Relaxed crystal structures

Sr7YbCu16Si8Se32 (C2), relaxed in r2SCAN:
{"group": "C2", "cell": {"a": 19.661, "b": 15.639, "c": 12.88, "beta": 130.73}, "sites": [["Sr", "2a", 0, 0, 0], ["Sr", "2a", 0, 0.499, 0], ["Sr", "2b", 0, 0.0005, 0.5], ["Sr", "4c", 0.2361, 0.2506, 0.986], ["Sr", "4c", 0.2372, 0.7488, 0.4839], ["Yb", "2b", 0, 0.4997, 0.5], ["Cu", "4c", 0.0422, 0.8344, 0.8179], ["Cu", "4c", 0.0431, 0.1776, 0.2695], ["Cu", "4c", 0.0485, 0.3409, 0.3253], ["Cu", "4c", 0.0558, 0.68, 0.7717], ["Cu", "4c", 0.2002, 0.4305, 0.7361], ["Cu", "4c", 0.2099, 0.5857, 0.6789], ["Cu", "4c", 0.2145, 0.5863, 0.1903], ["Cu", "4c", 0.2162, 0.4177, 0.2402], ["Si", "2a", 0, 0.2478, 0], ["Si", "2a", 0, 0.7513, 0], ["Si", "2b", 0, 0.2564, 0.5], ["Si", "2b", 0, 0.74, 0.5], ["Si", "4c", 0.2441, 0.9998, 0.4999], ["Si", "4c", 0.2446, 0.9998, 0.9883], ["Se", "4c", 0.0801, 0.342, 0.6914], ["Se", "4c", 0.0805, 0.6556, 0.4688], ["Se", "4c", 0.0807, 0.1663, 0.9693], ["Se", "4c", 0.0817, 0.8339, 0.1909], ["Se", "4c", 0.0894, 0.6659, 0.9844], ["Se", "4c", 0.0913, 0.1741, 0.4898], ["Se", "4c", 0.0918, 0.8213, 0.6955], ["Se", "4c", 0.0928, 0.3313, 0.1959], ["Se", "4c", 0.16, 0.5796, 0.3059], ["Se", "4c", 0.1599, 0.9153, 0.5205], ["Se", "4c", 0.1609, 0.084, 0.8001], ["Se", "4c", 0.1606, 0.4186, 0.0151], ["Se", "4c", 0.1635, 0.0839, 0.3071], ["Se", "4c", 0.1661, 0.5795, 0.8094], ["Se", "4c", 0.1655, 0.917, 0.0241], ["Se", "4c", 0.1701, 0.4172, 0.5273]]}

RaSr7Cu16Si8Se32 (I222), relaxed in r2SCANh:
{"group": "I222", "cell": {"a": 12.878, "b": 14.998, "c": 15.84}, "sites": [["Ra", "2a", 0, 0, 0], ["Sr", "2b", 0.5, 0, 0], ["Sr", "2c", 0, 0, 0.5], ["Sr", "2d", 0, 0.5, 0], ["Sr", "8k", 0.245, 0.2633, 0.7515], ["Cu", "8k", 0.0219, 0.2865, 0.0887], ["Cu", "8k", 0.0316, 0.2106, 0.4147], ["Cu", "8k", 0.2164, 0.0546, 0.6764], ["Cu", "8k", 0.2246, 0.4585, 0.333], ["Si", "4i", 0, 0, 0.2603], ["Si", "4j", 0, 0.5, 0.2518], ["Si", "8k", 0.2446, 0.2473, 0.0017], ["Se", "8k", 0.1038, 0.4115, 0.1681], ["Se", "8k", 0.1046, 0.0923, 0.8174], ["Se", "8k", 0.1086, 0.4191, 0.666], ["Se", "8k", 0.1123, 0.0828, 0.3392], ["Se", "8k", 0.1419, 0.1668, 0.0879], ["Se", "8k", 0.1427, 0.167, 0.5812], ["Se", "8k", 0.1454, 0.3354, 0.4195], ["Se", "8k", 0.1475, 0.3407, 0.9209]]}

BaSr7Cu16Si8Se32 (I222), relaxed in r2SCANh:
{"group": "I222", "cell": {"a": 12.883, "b": 14.952, "c": 15.79}, "sites": [["Ba", "2a", 0, 0, 0], ["Sr", "2b", 0.5, 0, 0], ["Sr", "2c", 0, 0, 0.5], ["Sr", "2d", 0, 0.5, 0], ["Sr", "8k", 0.2459, 0.2629, 0.7508], ["Cu", "8k", 0.0219, 0.2856, 0.0881], ["Cu", "8k", 0.0299, 0.2113, 0.4139], ["Cu", "8k", 0.2178, 0.0522, 0.6747], ["Cu", "8k", 0.225, 0.4588, 0.3328], ["Si", "4i", 0, 0, 0.258], ["Si", "4j", 0, 0.5, 0.2521], ["Si", "8k", 0.2442, 0.247, 0.0011], ["Se", "8k", 0.104, 0.092, 0.8204], ["Se", "8k", 0.1036, 0.4108, 0.1683], ["Se", "8k", 0.1087, 0.4188, 0.6659], ["Se", "8k", 0.1115, 0.083, 0.3381], ["Se", "8k", 0.1411, 0.165, 0.0862], ["Se", "8k", 0.1437, 0.1667, 0.5815], ["Se", "8k", 0.1448, 0.3352, 0.419], ["Se", "8k", 0.1473, 0.3409, 0.9201]]}

Sr7Cu16VSi8Se32 (P1), relaxed in r2SCANh:
{"group": "P1", "cell": {"a": 12.531, "b": 12.551, "c": 12.605, "alpha": 103.91, "beta": 106.16, "gamma": 118.76}, "sites": [["V", "1a", 0.0632, 0.0112, 0.0815], ["Sr", "1a", 0.0066, -0.0017, 0.5114], ["Sr", "1a", -0.0157, 0.4938, -0.0133], ["Sr", "1a", -0.0025, 0.4903, 0.4919], ["Sr", "1a", 0.5075, -0.0115, 0.0133], ["Sr", "1a", 0.5107, 0.0017, 0.5063], ["Sr", "1a", 0.4961, 0.5021, -0.0017], ["Sr", "1a", 0.4886, 0.5034, 0.4834], ["Cu", "1a", 0.1834, 0.3752, 0.1049], ["Cu", "1a", 0.2687, 0.0706, 0.4029], ["Cu", "1a", 0.3007, 0.4444, 0.6945], ["Cu", "1a", 0.2726, 0.0771, 0.8979], ["Cu", "1a", 0.1845, 0.8599, 0.1115], ["Cu", "1a", 0.2238, 0.5853, 0.2664], ["Cu", "1a", 0.3457, 0.9733, 0.7512], ["Cu", "1a", 0.2383, 0.6117, 0.8078], ["Cu", "1a", 0.6919, 0.4086, 0.1552], ["Cu", "1a", 0.769, 0.0598, 0.3832], ["Cu", "1a", 0.6744, 0.4051, 0.6358], ["Cu", "1a", 0.7628, 0.0516, 0.8879], ["Cu", "1a", 0.8344, 0.9574, 0.237], ["Cu", "1a", 0.7691, 0.5789, 0.3847], ["Cu", "1a", 0.8642, 0.9843, 0.7595], ["Cu", "1a", 0.7254, 0.6269, 0.798], ["Si", "1a", 0.0071, 0.2346, 0.2332], ["Si", "1a", -0.0008, 0.256, 0.7415], ["Si", "1a", -0.0026, 0.7387, 0.25], ["Si", "1a", 0.0037, 0.766, 0.759], ["Si", "1a", 0.5053, 0.249, 0.2569], ["Si", "1a", 0.503, 0.2528, 0.7511], ["Si", "1a", 0.4998, 0.7502, 0.2522], ["Si", "1a", 0.4935, 0.748, 0.7417], ["Se", "1a", 0.2039, 0.2693, 0.2351], ["Se", "1a", 0.3037, 0.0574, 0.0877], ["Se", "1a", 0.0012, 0.4108, 0.2254], ["Se", "1a", 0.4841, 0.231, 0.4273], ["Se", "1a", 0.1917, 0.2754, 0.7532], ["Se", "1a", 0.3081, 0.0533, 0.5938], ["Se", "1a", 0.0073, 0.4387, 0.7359], ["Se", "1a", 0.4918, 0.23, 0.9258], ["Se", "1a", 0.1925, 0.7667, 0.2493], ["Se", "1a", 0.3054, 0.5676, 0.075], ["Se", "1a", 0.0368, 0.9434, 0.2592], ["Se", "1a", 0.463, 0.7189, 0.4118], ["Se", "1a", 0.1939, 0.7769, 0.7646], ["Se", "1a", 0.2998, 0.5602, 0.5728], ["Se", "1a", 0.0411, 0.9596, 0.7544], ["Se", "1a", 0.4765, 0.7194, 0.9104], ["Se", "1a", 0.6924, 0.266, 0.252], ["Se", "1a", 0.8433, 0.0237, 0.0684], ["Se", "1a", 0.5326, 0.4392, 0.2456], ["Se", "1a", 0.9886, 0.2121, 0.405], ["Se", "1a", 0.6939, 0.2815, 0.7484], ["Se", "1a", 0.8071, 0.0544, 0.5831], ["Se", "1a", 0.5087, 0.436, 0.7392], ["Se", "1a", 0.9752, 0.2261, 0.9099], ["Se", "1a", 0.6898, 0.7633, 0.2571], ["Se", "1a", 0.8046, 0.5608, 0.0794], ["Se", "1a", 0.5307, 0.9458, 0.2562], ["Se", "1a", 0.996, 0.7308, 0.4269], ["Se", "1a", 0.683, 0.7721, 0.7319], ["Se", "1a", 0.8128, 0.5735, 0.5872], ["Se", "1a", 0.5308, 0.9495, 0.7556], ["Se", "1a", 0.9665, 0.749, 0.9255]]}

Sr7CaCu16Si8Se32 (P1), relaxed in r2SCANh:
{"group": "P1", "cell": {"a": 12.606, "b": 12.591, "c": 12.558, "alpha": 103.02, "beta": 107.53, "gamma": 118.44}, "sites": [["Ca", "1a", -0.0005, 0.0015, -0.0028], ["Sr", "1a", 0.014, 0.0044, 0.5087], ["Sr", "1a", -0.0141, 0.4977, -0.0133], ["Sr", "1a", 0.0049, 0.5, 0.5007], ["Sr", "1a", 0.5085, -0.0027, 0.0116], ["Sr", "1a", 0.4989, 0.0007, 0.4987], ["Sr", "1a", 0.5064, 0.5049, 0.0055], ["Sr", "1a", 0.489, 0.5042, 0.4855], ["Cu", "1a", 0.1764, 0.3856, 0.1131], ["Cu", "1a", 0.2341, 0.1129, 0.2893], ["Cu", "1a", 0.3042, 0.4359, 0.696], ["Cu", "1a", 0.2684, 0.0627, 0.8829], ["Cu", "1a", 0.1692, 0.8895, 0.1257], ["Cu", "1a", 0.2291, 0.6, 0.2856], ["Cu", "1a", 0.313, 0.9458, 0.7123], ["Cu", "1a", 0.2603, 0.5617, 0.8683], ["Cu", "1a", 0.7006, 0.3871, 0.1299], ["Cu", "1a", 0.7654, 0.0394, 0.3597], ["Cu", "1a", 0.6747, 0.3992, 0.6299], ["Cu", "1a", 0.7598, 0.0488, 0.8716], ["Cu", "1a", 0.8102, 0.9224, 0.1933], ["Cu", "1a", 0.7611, 0.5671, 0.3699], ["Cu", "1a", 0.8224, 0.9505, 0.709], ["Cu", "1a", 0.7286, 0.6199, 0.8008], ["Si", "1a", -0.0015, 0.2432, 0.2437], ["Si", "1a", 0, 0.2548, 0.7425], ["Si", "1a", -0.0035, 0.7401, 0.2507], ["Si", "1a", 0.0001, 0.7567, 0.7526], ["Si", "1a", 0.506, 0.2559, 0.2544], ["Si", "1a", 0.5002, 0.2481, 0.7476], ["Si", "1a", 0.5007, 0.7562, 0.2521], ["Si", "1a", 0.4888, 0.7459, 0.7447], ["Se", "1a", 0.19, 0.2702, 0.2397], ["Se", "1a", 0.3088, 0.063, 0.0846], ["Se", "1a", 0.0077, 0.4247, 0.2319], ["Se", "1a", 0.4735, 0.226, 0.4174], ["Se", "1a", 0.1936, 0.2736, 0.7598], ["Se", "1a", 0.3086, 0.0575, 0.5839], ["Se", "1a", 0.0199, 0.4427, 0.7434], ["Se", "1a", 0.4883, 0.2294, 0.9229], ["Se", "1a", 0.1899, 0.7725, 0.2484], ["Se", "1a", 0.3071, 0.5664, 0.0765], ["Se", "1a", 0.0178, 0.9311, 0.2408], ["Se", "1a", 0.4692, 0.7254, 0.4138], ["Se", "1a", 0.1922, 0.7761, 0.7645], ["Se", "1a", 0.302, 0.5568, 0.5763], ["Se", "1a", 0.027, 0.9498, 0.755], ["Se", "1a", 0.4857, 0.7273, 0.9198], ["Se", "1a", 0.6959, 0.276, 0.2582], ["Se", "1a", 0.8076, 0.048, 0.0766], ["Se", "1a", 0.5211, 0.4401, 0.245], ["Se", "1a", 0.986, 0.2232, 0.4152], ["Se", "1a", 0.6907, 0.2772, 0.7468], ["Se", "1a", 0.8073, 0.0595, 0.5787], ["Se", "1a", 0.5098, 0.4336, 0.7383], ["Se", "1a", 0.9756, 0.2239, 0.9113], ["Se", "1a", 0.694, 0.7729, 0.2651], ["Se", "1a", 0.8052, 0.5617, 0.0762], ["Se", "1a", 0.526, 0.9458, 0.2516], ["Se", "1a", 0.989, 0.7292, 0.4254], ["Se", "1a", 0.6876, 0.7763, 0.7511], ["Se", "1a", 0.8059, 0.5686, 0.5806], ["Se", "1a", 0.52, 0.9406, 0.7472], ["Se", "1a", 0.9684, 0.7288, 0.9168]]}
